Relaxed structures: P63cm GdInO3(10-10) on Fm-3m ScN(100)

1 cell of GdInO3(10-10) on 8 of ScN(100), with [1-210] along [011]; the film is strained by +3.6% and +0.7% in the plane and −1.6% along its normal. The learned potential PET-MAD placed the film on the substrate, for up to three pairs of terminations. DFT then relaxed up to 6 Å on each side of the interface, with the rest of the substrate held and the rest of the film rigid, and the same atoms of each slab alone.

The interface (24 Gd, 24 In, 80 N, 72 O and 80 Sc atoms), relaxed in r2SCAN+rVV10:
280
Lattice="6.3688 0 0 0 12.7375 0 0 0 56" pbc="T T F"
Sc 1.592 1.591 6.992
Sc 4.777 1.591 6.992
N 0 3.183 6.964
N 3.185 3.183 6.964
Sc 1.592 4.775 6.992
Sc 4.777 4.775 6.992
N 0 6.367 6.964
N 3.185 6.367 6.964
Sc 1.592 7.96 6.992
Sc 4.777 7.96 6.992
N 0 9.552 6.964
N 3.185 9.552 6.964
Sc 1.592 11.144 6.992
Sc 4.777 11.144 6.992
N 0 12.736 6.964
N 3.185 12.736 6.964
N 1.591 1.591 9.149
N 4.775 1.591 9.149
N 1.591 4.775 9.149
N 4.775 4.775 9.149
N 1.591 7.96 9.149
N 4.775 7.96 9.149
N 1.591 11.144 9.149
N 4.775 11.144 9.149
Sc 0.003 0 9.165
Sc 3.187 0 9.165
Sc 0.003 3.185 9.165
Sc 3.187 3.185 9.165
Sc 0.003 6.369 9.165
Sc 3.187 6.369 9.165
Sc 0.003 9.553 9.165
Sc 3.187 9.553 9.165
N 0 0 11.384
N 3.184 0 11.384
Sc 1.592 1.592 11.384
Sc 4.777 1.592 11.384
N 0 3.184 11.384
N 3.184 3.184 11.384
Sc 1.592 4.777 11.384
Sc 4.777 4.777 11.384
N 0 6.369 11.384
N 3.184 6.369 11.384
Sc 1.592 7.961 11.384
Sc 4.777 7.961 11.384
N 0 9.553 11.384
N 3.184 9.553 11.384
Sc 1.592 11.145 11.384
Sc 4.777 11.145 11.384
Sc 0 0 13.636
Sc 3.184 0 13.636
N 1.592 1.592 13.636
N 4.777 1.592 13.636
Sc 0 3.184 13.636
Sc 3.184 3.184 13.636
N 1.592 4.777 13.636
N 4.777 4.777 13.636
Sc 0 6.369 13.636
Sc 3.184 6.369 13.636
N 1.592 7.961 13.636
N 4.777 7.961 13.636
Sc 0 9.553 13.636
Sc 3.184 9.553 13.636
N 1.592 11.145 13.636
N 4.777 11.145 13.636
N 0 0 15.887
N 3.184 0 15.887
Sc 1.592 1.592 15.887
Sc 4.777 1.592 15.887
N 0 3.184 15.887
N 3.184 3.184 15.887
Sc 1.592 4.777 15.887
Sc 4.777 4.777 15.887
N 0 6.369 15.887
N 3.184 6.369 15.887
Sc 1.592 7.961 15.887
Sc 4.777 7.961 15.887
N 0 9.553 15.887
N 3.184 9.553 15.887
Sc 1.592 11.145 15.887
Sc 4.777 11.145 15.887
Sc 0 0 18.139
Sc 3.184 0 18.139
N 1.592 1.592 18.139
N 4.777 1.592 18.139
Sc 0 3.184 18.139
Sc 3.184 3.184 18.139
N 1.592 4.777 18.139
N 4.777 4.777 18.139
Sc 0 6.369 18.139
Sc 3.184 6.369 18.139
N 1.592 7.961 18.139
N 4.777 7.961 18.139
Sc 0 9.553 18.139
Sc 3.184 9.553 18.139
N 1.592 11.145 18.139
N 4.777 11.145 18.139
N 0 0 20.391
N 3.184 0 20.391
Sc 1.592 1.592 20.391
Sc 4.777 1.592 20.391
N 0 3.184 20.391
N 3.184 3.184 20.391
Sc 1.592 4.777 20.391
Sc 4.777 4.777 20.391
N 0 6.369 20.391
N 3.184 6.369 20.391
Sc 1.592 7.961 20.391
Sc 4.777 7.961 20.391
N 0 9.553 20.391
N 3.184 9.553 20.391
Sc 1.592 11.145 20.391
Sc 4.777 11.145 20.391
Sc 0 0.014 22.627
Sc 3.184 0.013 22.63
N 1.586 1.596 22.643
N 4.772 1.595 22.613
Sc 3.179 3.19 22.637
Sc 6.362 3.175 22.638
N 1.588 4.774 22.605
Sc 3.19 6.36 22.625
Sc 6.366 6.355 22.63
N 4.771 7.958 22.603
Sc 3.193 9.549 22.619
Sc 0.001 9.561 22.62
N 1.588 11.146 22.599
N 4.782 11.14 22.644
N 4.776 4.781 22.654
N 1.599 7.962 22.652
Sc 1.584 7.951 24.824
Sc 1.624 11.159 24.843
Sc 4.766 11.167 24.843
N 3.196 12.727 24.847
N 6.359 0.008 24.883
Sc 1.603 1.609 24.888
Sc 4.731 1.602 24.912
N 3.177 3.204 24.879
N 6.336 3.167 24.908
Sc 1.573 4.774 24.881
Sc 4.789 4.756 24.891
N 0.02 6.373 24.867
N 3.178 6.375 24.896
Sc 4.798 7.944 24.864
N 0.015 9.542 24.863
N 3.192 9.555 24.885
N 1.589 11.167 26.935
N 1.568 4.777 26.974
Sc 3.223 6.409 27.036
N 4.74 7.933 26.958
Sc 3.216 9.543 27.045
Sc 0.023 9.594 26.996
Sc 0.048 12.73 26.998
N 1.571 1.591 27.119
N 4.688 1.56 27.059
Sc 6.329 3.07 27.169
Sc 3.07 3.308 27.164
N 4.803 4.816 27.222
Sc 0.054 6.316 27.173
N 4.838 11.104 27.189
Sc 3.165 12.694 27.195
N 1.602 8.015 27.275
O 3.014 3.781 29.43
O 0.497 6.144 29.409
O 3.375 12.487 29.374
O 5.589 2.491 29.476
In 0.901 8.238 29.484
In 3.556 1.78 29.589
O 5.202 8.78 29.625
Gd 5.131 4.732 29.712
O 1.025 10.333 29.666
Gd 5.201 11.042 29.716
O 4.136 6.092 31.133
O 6.179 12.542 31.097
O 2.166 1.495 31.236
Gd 1.958 5.303 31.204
O 2.021 7.846 31.24
Gd 1.995 11.68 31.196
In 0.11 1.948 31.265
In 4.096 8.268 31.265
O 0.046 4.075 31.545
O 3.956 10.432 31.508
O 3.157 4.061 32.88
O 0.841 10.438 32.899
O 5.242 1.598 33.014
In 0.942 8.324 33.025
In 3.129 1.945 33.07
Gd 5.201 5.35 33.1
O 5.204 7.928 33.054
Gd 5.176 11.73 33.092
O 1.037 6.175 33.178
O 3.01 12.549 33.237
In 6.253 1.94 34.843
O 1.983 2.337 34.842
O 6.089 4.084 34.843
Gd 2.007 4.868 34.843
O 3.959 6.139 34.843
In 4.13 8.31 34.843
O 2.031 8.706 34.844
O 4.296 10.453 34.843
Gd 2.007 11.237 34.843
O 0.055 12.507 34.844
O 1.022 6.138 36.499
O 2.993 12.507 36.499
O 5.169 1.602 36.639
In 3.069 1.938 36.638
Gd 5.197 5.316 36.639
O 5.215 7.969 36.638
In 0.947 8.306 36.64
Gd 5.187 11.685 36.64
O 3.159 4.083 36.782
O 0.857 10.453 36.784
O 6.344 4.083 38.292
O 4.041 10.452 38.291
O 1.986 1.601 38.436
In 6.253 1.939 38.435
Gd 2.012 5.316 38.435
O 2.031 7.969 38.436
In 4.132 8.307 38.436
Gd 2.002 11.685 38.435
O 4.207 6.138 38.574
O 6.177 12.507 38.575
In 3.069 1.94 40.231
O 5.167 2.337 40.23
O 2.904 4.084 40.231
Gd 5.192 4.868 40.231
O 0.775 6.139 40.231
In 0.946 8.31 40.231
O 5.215 8.706 40.233
O 1.112 10.453 40.232
Gd 5.191 11.237 40.231
O 3.24 12.507 40.232
O 4.207 6.138 41.888
O 6.177 12.507 41.888
O 1.985 1.602 42.028
In 6.253 1.938 42.027
Gd 2.012 5.316 42.027
O 2.03 7.969 42.027
In 4.131 8.306 42.028
Gd 2.003 11.685 42.028
O 6.344 4.083 42.171
O 4.041 10.453 42.173
O 3.16 4.083 43.68
O 0.857 10.452 43.68
O 5.17 1.601 43.825
In 3.069 1.939 43.824
Gd 5.196 5.316 43.824
O 5.215 7.969 43.824
In 0.948 8.307 43.824
Gd 5.187 11.685 43.824
O 1.023 6.138 43.962
O 2.993 12.507 43.964
Gd 1.994 4.841 45.547
Gd 2.02 11.209 45.547
In 6.284 1.941 45.573
O 2.016 2.344 45.627
O 6.097 4.069 45.568
O 3.964 6.146 45.61
In 4.1 8.311 45.573
O 2 8.711 45.628
O 4.288 10.438 45.568
O 0.051 12.515 45.612
O 0.965 6.146 47.146
O 3.051 12.516 47.144
O 5.202 1.684 47.348
O 5.185 8.05 47.344
In 3.15 1.994 47.42
Gd 5.187 5.308 47.424
In 0.867 8.361 47.42
Gd 5.197 11.678 47.426
O 3.152 4.15 47.527
O 0.864 10.518 47.527
Gd 2.004 5.475 48.911
Gd 2.013 11.847 48.908
In 0.187 1.97 48.992
O 0.23 4.016 48.971
In 3.833 8.338 48.99
O 3.786 10.386 48.965
O 2.213 1.443 49.167
O 4.097 6.286 49.176
O 1.808 7.811 49.166
O 6.291 12.656 49.177

The strained slab of P63cm GdInO3(10-10) alone (24 Gd, 24 In and 72 O atoms), relaxed in r2SCAN+rVV10:
120
Lattice="6.3688 0 0 0 12.7375 0 0 0 33.6" pbc="T T F"
O 5.354 2.433 6.938
O 5.005 8.802 6.939
O 0.566 6.236 6.95
O 3.425 12.605 6.95
In 3.331 1.914 7.086
O 3.012 3.949 7.076
Gd 5.21 4.751 7.144
In 0.659 8.283 7.087
O 0.978 10.317 7.077
Gd 5.149 11.119 7.144
Gd 2 5.342 8.644
O 4.192 6.12 8.562
Gd 1.99 11.711 8.644
O 6.167 12.489 8.562
O 2.002 1.538 8.739
In 6.315 1.93 8.691
O 1.988 7.907 8.74
In 4.044 8.299 8.691
O 6.362 4.098 8.921
O 3.996 10.467 8.921
O 3.152 4.078 10.367
O 0.837 10.447 10.367
O 5.194 1.599 10.487
In 3.076 1.96 10.523
O 5.165 7.969 10.487
In 0.914 8.329 10.524
Gd 5.188 5.366 10.55
Gd 5.17 11.734 10.55
O 1.005 6.184 10.663
O 2.984 12.553 10.663
In 6.24 1.955 12.304
O 1.97 2.352 12.303
O 6.076 4.1 12.304
Gd 1.995 4.884 12.304
O 3.947 6.154 12.304
In 4.118 8.326 12.304
O 2.018 8.722 12.306
O 4.284 10.468 12.305
Gd 1.994 11.253 12.304
O 0.042 12.523 12.305
O 1.01 6.153 13.96
O 2.98 12.522 13.96
O 5.156 1.617 14.1
In 3.056 1.953 14.1
Gd 5.184 5.331 14.1
O 5.202 7.985 14.099
In 0.934 8.321 14.101
Gd 5.175 11.7 14.101
O 3.147 4.098 14.243
O 0.844 10.468 14.245
O 6.331 4.099 15.753
O 4.028 10.467 15.753
O 1.973 1.616 15.897
In 6.241 1.954 15.896
Gd 1.999 5.332 15.896
O 2.018 7.984 15.897
In 4.119 8.322 15.897
Gd 1.99 11.7 15.896
O 4.194 6.153 16.035
O 6.164 12.522 16.037
In 3.056 1.955 17.692
O 5.155 2.352 17.692
O 2.892 4.1 17.692
Gd 5.179 4.884 17.692
O 0.762 6.154 17.692
In 0.933 8.326 17.692
O 5.202 8.722 17.694
O 1.099 10.468 17.693
Gd 5.178 11.253 17.693
O 3.227 12.523 17.693
O 4.194 6.153 19.349
O 6.164 12.522 19.349
O 1.972 1.617 19.489
In 6.24 1.953 19.488
Gd 2 5.331 19.488
O 2.018 7.985 19.488
In 4.118 8.321 19.489
Gd 1.99 11.7 19.489
O 6.331 4.098 19.632
O 4.028 10.468 19.634
O 3.147 4.099 21.141
O 0.844 10.467 21.141
O 5.157 1.616 21.286
In 3.056 1.954 21.285
Gd 5.184 5.332 21.285
O 5.202 7.984 21.285
In 0.935 8.322 21.285
Gd 5.174 11.7 21.285
O 1.01 6.153 21.424
O 2.98 12.522 21.425
In 6.271 1.957 23.034
O 6.084 4.085 23.029
Gd 1.981 4.856 23.008
In 4.088 8.327 23.034
O 4.276 10.453 23.029
Gd 2.007 11.224 23.008
O 2.003 2.359 23.088
O 3.951 6.162 23.071
O 1.987 8.726 23.089
O 0.038 12.53 23.073
O 0.952 6.162 24.607
O 3.039 12.532 24.605
O 5.189 1.699 24.809
O 5.172 8.065 24.805
In 3.137 2.009 24.881
Gd 5.174 5.323 24.885
In 0.855 8.377 24.881
Gd 5.184 11.693 24.887
O 3.14 4.165 24.988
O 0.851 10.533 24.988
O 0.217 4.032 26.432
Gd 1.992 5.491 26.372
O 3.773 10.401 26.426
Gd 2 11.862 26.369
In 0.174 1.986 26.453
In 3.821 8.354 26.451
O 2.2 1.459 26.628
O 4.084 6.301 26.637
O 1.796 7.827 26.627
O 6.279 12.671 26.638

The interface (24 Gd, 24 In, 80 N, 72 O and 80 Sc atoms), relaxed in r2SCAN+rVV10:
280
Lattice="6.3688 0 0 0 12.7375 0 0 0 56" pbc="T T F"
Sc 1.592 1.591 6.996
Sc 4.777 1.591 6.996
N 0 3.183 6.969
N 3.185 3.183 6.969
Sc 1.592 4.775 6.996
Sc 4.777 4.775 6.996
N 0 6.367 6.969
N 3.185 6.367 6.969
Sc 1.592 7.96 6.996
Sc 4.777 7.96 6.996
N 0 9.552 6.969
N 3.185 9.552 6.969
Sc 1.592 11.144 6.996
Sc 4.777 11.144 6.996
N 0 12.736 6.969
N 3.185 12.736 6.969
Sc 0.003 0 9.169
Sc 3.187 0 9.169
N 1.591 1.591 9.153
N 4.775 1.591 9.153
Sc 0.003 3.185 9.169
Sc 3.187 3.185 9.169
N 1.591 4.775 9.153
N 4.775 4.775 9.153
Sc 0.003 6.369 9.169
Sc 3.187 6.369 9.169
N 1.591 7.96 9.153
N 4.775 7.96 9.153
Sc 0.003 9.553 9.169
Sc 3.187 9.553 9.169
N 1.591 11.144 9.153
N 4.775 11.144 9.153
N 0 0 11.388
N 3.184 0 11.388
Sc 1.592 1.592 11.388
Sc 4.777 1.592 11.388
N 0 3.184 11.388
N 3.184 3.184 11.388
Sc 1.592 4.777 11.388
Sc 4.777 4.777 11.388
N 0 6.369 11.388
N 3.184 6.369 11.388
Sc 1.592 7.961 11.388
Sc 4.777 7.961 11.388
N 0 9.553 11.388
N 3.184 9.553 11.388
Sc 1.592 11.145 11.388
Sc 4.777 11.145 11.388
Sc 0 0 13.64
Sc 3.184 0 13.64
N 1.592 1.592 13.64
N 4.777 1.592 13.64
Sc 0 3.184 13.64
Sc 3.184 3.184 13.64
N 1.592 4.777 13.64
N 4.777 4.777 13.64
Sc 0 6.369 13.64
Sc 3.184 6.369 13.64
N 1.592 7.961 13.64
N 4.777 7.961 13.64
Sc 0 9.553 13.64
Sc 3.184 9.553 13.64
N 1.592 11.145 13.64
N 4.777 11.145 13.64
N 0 0 15.892
N 3.184 0 15.892
Sc 1.592 1.592 15.892
Sc 4.777 1.592 15.892
N 0 3.184 15.892
N 3.184 3.184 15.892
Sc 1.592 4.777 15.892
Sc 4.777 4.777 15.892
N 0 6.369 15.892
N 3.184 6.369 15.892
Sc 1.592 7.961 15.892
Sc 4.777 7.961 15.892
N 0 9.553 15.892
N 3.184 9.553 15.892
Sc 1.592 11.145 15.892
Sc 4.777 11.145 15.892
Sc 0 0 18.143
Sc 3.184 0 18.143
N 1.592 1.592 18.143
N 4.777 1.592 18.143
Sc 0 3.184 18.143
Sc 3.184 3.184 18.143
N 1.592 4.777 18.143
N 4.777 4.777 18.143
Sc 0 6.369 18.143
Sc 3.184 6.369 18.143
N 1.592 7.961 18.143
N 4.777 7.961 18.143
Sc 0 9.553 18.143
Sc 3.184 9.553 18.143
N 1.592 11.145 18.143
N 4.777 11.145 18.143
N 0 0 20.395
N 3.184 0 20.395
Sc 1.592 1.592 20.395
Sc 4.777 1.592 20.395
N 0 3.184 20.395
N 3.184 3.184 20.395
Sc 1.592 4.777 20.395
Sc 4.777 4.777 20.395
N 0 6.369 20.395
N 3.184 6.369 20.395
Sc 1.592 7.961 20.395
Sc 4.777 7.961 20.395
N 0 9.553 20.395
N 3.184 9.553 20.395
Sc 1.592 11.145 20.395
Sc 4.777 11.145 20.395
Sc 3.177 0.01 22.643
N 1.588 1.59 22.618
N 4.77 1.589 22.648
Sc 0 3.171 22.635
Sc 3.184 3.171 22.631
N 1.598 4.782 22.648
N 4.772 4.776 22.604
Sc 0.008 6.373 22.623
Sc 3.186 6.361 22.624
N 1.587 7.964 22.607
Sc 0.006 9.562 22.629
Sc 3.182 9.567 22.634
N 4.773 11.149 22.61
Sc 6.364 12.733 22.641
N 4.784 7.96 22.656
N 1.591 11.141 22.658
Sc 1.582 4.755 24.847
Sc 4.808 4.764 24.848
Sc 4.769 7.971 24.828
N 3.151 0.018 24.912
Sc 1.546 1.583 24.916
Sc 4.788 1.575 24.892
N 0.011 3.196 24.851
N 3.174 3.177 24.887
N 0.007 6.367 24.889
N 3.2 6.381 24.867
Sc 1.613 7.978 24.868
N 3.205 9.549 24.871
N 6.363 9.547 24.899
Sc 4.757 11.149 24.885
Sc 1.605 11.167 24.895
N 6.362 12.718 24.883
N 4.772 4.755 26.94
Sc 3.232 3.192 27.002
Sc 3.207 6.329 26.999
Sc 0.031 6.379 27.049
N 1.556 7.989 26.962
Sc 0.039 9.514 27.04
N 4.752 11.146 26.978
N 1.502 1.625 27.065
N 4.755 1.595 27.122
Sc 3.146 0.115 27.174
Sc 6.349 3.229 27.2
N 1.654 4.819 27.192
Sc 3.238 9.607 27.175
N 1.619 11.106 27.224
Sc 6.255 12.613 27.168
N 4.787 7.908 27.277
O 0.193 3.437 29.38
O 3.69 9.781 29.416
O 6.204 12.141 29.432
O 2.41 0.694 29.48
In 4.091 7.686 29.485
In 0.379 1.405 29.586
O 2.024 7.147 29.631
Gd 2.025 4.88 29.722
O 4.214 5.594 29.675
Gd 1.95 11.188 29.719
O 3.008 3.384 31.101
O 0.951 9.836 31.142
O 5.357 1.673 31.234
Gd 5.187 4.242 31.198
O 5.212 8.069 31.239
Gd 5.146 10.624 31.203
In 3.299 1.237 31.27
In 0.917 7.654 31.271
O 0.784 5.488 31.507
O 3.227 11.846 31.543
O 4.023 5.487 32.941
O 6.357 11.864 32.926
O 2.066 1.634 33.02
In 4.131 7.606 33.026
In 6.321 1.247 33.072
Gd 1.977 4.181 33.108
O 2.023 8.037 33.058
Gd 2.043 10.561 33.117
O 6.175 3.377 33.218
O 4.25 9.751 33.163
O 1.03 5.516 34.709
O 3 11.885 34.709
O 5.176 0.979 34.849
In 3.076 1.316 34.848
Gd 5.204 4.694 34.848
O 5.222 7.347 34.848
In 0.954 7.684 34.85
Gd 5.194 11.063 34.849
O 3.167 3.461 34.992
O 0.864 9.83 34.994
O 6.351 3.461 36.501
O 4.048 9.83 36.501
O 1.993 0.978 36.646
In 6.26 1.317 36.645
Gd 2.019 4.694 36.645
O 2.038 7.346 36.646
In 4.139 7.685 36.646
Gd 2.009 11.062 36.645
O 4.214 5.516 36.784
O 6.184 11.885 36.785
In 3.076 1.317 38.441
O 5.175 1.714 38.44
O 2.911 3.462 38.441
Gd 5.199 4.246 38.441
O 0.782 5.516 38.441
In 0.953 7.688 38.441
O 5.222 8.084 38.443
O 1.119 9.831 38.442
Gd 5.198 10.615 38.441
O 3.247 11.885 38.442
O 4.214 5.516 40.097
O 6.184 11.885 40.097
O 1.992 0.979 40.237
In 6.26 1.316 40.236
Gd 2.019 4.694 40.237
O 2.037 7.347 40.236
In 4.138 7.684 40.238
Gd 2.01 11.063 40.238
O 6.351 3.461 40.38
O 4.048 9.83 40.382
O 3.167 3.461 41.89
O 0.864 9.83 41.89
O 5.177 0.978 42.034
In 3.076 1.317 42.033
Gd 5.203 4.694 42.033
O 5.222 7.346 42.034
In 0.955 7.685 42.034
Gd 5.194 11.062 42.033
O 1.03 5.516 42.172
O 3 11.885 42.173
In 6.26 1.317 43.83
O 1.99 1.714 43.828
O 6.096 3.462 43.829
Gd 2.014 4.246 43.829
O 3.966 5.516 43.829
In 4.138 7.688 43.829
O 2.038 8.084 43.831
O 4.303 9.831 43.83
Gd 2.014 10.615 43.83
O 0.062 11.885 43.83
O 1.019 5.527 45.447
O 3.01 11.895 45.448
Gd 5.209 4.716 45.55
O 5.206 0.966 45.635
In 3.101 1.314 45.587
O 5.193 7.333 45.633
In 0.928 7.682 45.588
Gd 5.188 11.086 45.55
O 3.167 3.446 45.731
O 0.863 9.815 45.733
O 0.016 3.461 47.164
O 4.016 9.829 47.162
O 2.027 0.892 47.364
In 6.346 1.282 47.418
Gd 2.018 4.683 47.44
O 2.004 7.26 47.364
In 4.052 7.65 47.417
Gd 2.009 11.053 47.441
O 4.192 5.468 47.514
O 6.205 11.837 47.517
Gd 5.224 4.103 48.902
Gd 5.174 10.47 48.901
In 3.383 1.264 48.993
O 3.051 3.301 48.992
In 0.647 7.633 48.993
O 0.977 9.671 48.99
O 0.553 5.581 49.126
O 3.478 11.951 49.126
O 5.402 1.813 49.169
O 4.998 8.18 49.171

The strained slab of P63cm GdInO3(10-10) alone (24 Gd, 24 In and 72 O atoms), relaxed in r2SCAN+rVV10:
120
Lattice="6.3688 0 0 0 12.7375 0 0 0 33.6" pbc="T T F"
O 2.173 0.753 6.945
O 1.826 7.122 6.946
O 0.242 3.318 6.959
O 3.758 9.687 6.959
In 0.151 1.271 7.087
O 4.167 5.606 7.081
In 3.849 7.64 7.087
O 6.202 11.974 7.082
Gd 1.972 4.801 7.151
Gd 2.027 11.169 7.152
O 2.994 3.435 8.569
Gd 5.181 4.211 8.646
O 1.006 9.804 8.57
Gd 5.187 10.579 8.646
In 3.135 1.252 8.698
O 5.191 1.631 8.739
In 0.865 7.621 8.699
O 5.177 8 8.739
O 0.824 5.452 8.924
O 3.175 11.821 8.924
O 4.014 5.476 10.411
O 6.354 11.844 10.412
In 6.267 1.228 10.525
O 2.015 1.629 10.493
In 4.101 7.597 10.524
O 1.984 7.997 10.494
O 6.148 3.369 10.645
Gd 1.969 4.172 10.566
O 4.221 9.738 10.646
Gd 2.03 10.54 10.567
O 1.014 5.496 12.17
O 2.985 11.865 12.17
O 5.161 0.96 12.31
In 3.061 1.296 12.309
Gd 5.189 4.674 12.31
O 5.207 7.328 12.309
In 0.939 7.664 12.311
Gd 5.179 11.043 12.311
O 3.151 3.441 12.453
O 0.849 9.811 12.455
O 6.336 3.442 13.963
O 4.033 9.81 13.963
O 1.978 0.959 14.107
In 6.245 1.297 14.106
Gd 2.004 4.675 14.106
O 2.023 7.327 14.107
In 4.124 7.665 14.107
Gd 1.994 11.043 14.106
O 4.199 5.496 14.245
O 6.169 11.865 14.246
In 3.061 1.298 15.902
O 5.16 1.695 15.902
O 2.896 3.443 15.902
Gd 5.184 4.227 15.902
O 0.767 5.497 15.902
In 0.938 7.669 15.902
O 5.207 8.065 15.904
O 1.104 9.811 15.903
Gd 5.183 10.595 15.902
O 3.232 11.866 15.903
O 4.199 5.496 17.559
O 6.169 11.865 17.559
O 1.977 0.96 17.699
In 6.245 1.296 17.698
Gd 2.005 4.674 17.698
O 2.022 7.328 17.698
In 4.123 7.664 17.699
Gd 1.995 11.043 17.699
O 6.336 3.441 17.842
O 4.033 9.811 17.844
O 3.152 3.442 19.351
O 0.849 9.81 19.351
O 5.162 0.959 19.496
In 3.061 1.297 19.495
Gd 5.188 4.675 19.495
O 5.207 7.327 19.495
In 0.94 7.665 19.495
Gd 5.179 11.043 19.495
O 1.015 5.496 19.633
O 2.985 11.865 19.635
In 6.245 1.298 21.291
O 1.975 1.695 21.29
O 6.081 3.443 21.291
Gd 2 4.227 21.29
O 3.951 5.497 21.29
In 4.122 7.669 21.291
O 2.023 8.065 21.292
O 4.288 9.811 21.291
Gd 1.999 10.595 21.291
O 0.047 11.866 21.291
O 1.004 5.508 22.909
O 2.995 11.876 22.91
In 3.086 1.294 23.049
Gd 5.194 4.697 23.011
In 0.913 7.663 23.05
Gd 5.173 11.066 23.012
O 5.191 0.947 23.096
O 5.178 7.314 23.095
O 3.152 3.426 23.192
O 0.848 9.796 23.195
O 0.001 3.441 24.625
O 4 9.81 24.624
O 2.012 0.872 24.825
O 1.989 7.241 24.825
In 6.331 1.263 24.879
Gd 2.003 4.664 24.901
In 4.037 7.631 24.878
Gd 1.994 11.033 24.902
O 4.178 5.449 24.976
O 6.19 11.818 24.978
Gd 5.209 4.084 26.363
Gd 5.159 10.451 26.363
In 3.368 1.245 26.454
O 3.036 3.282 26.453
In 0.632 7.613 26.454
O 0.962 9.651 26.451
O 5.387 1.794 26.631
O 0.538 5.561 26.587
O 4.983 8.16 26.632
O 3.462 11.932 26.587
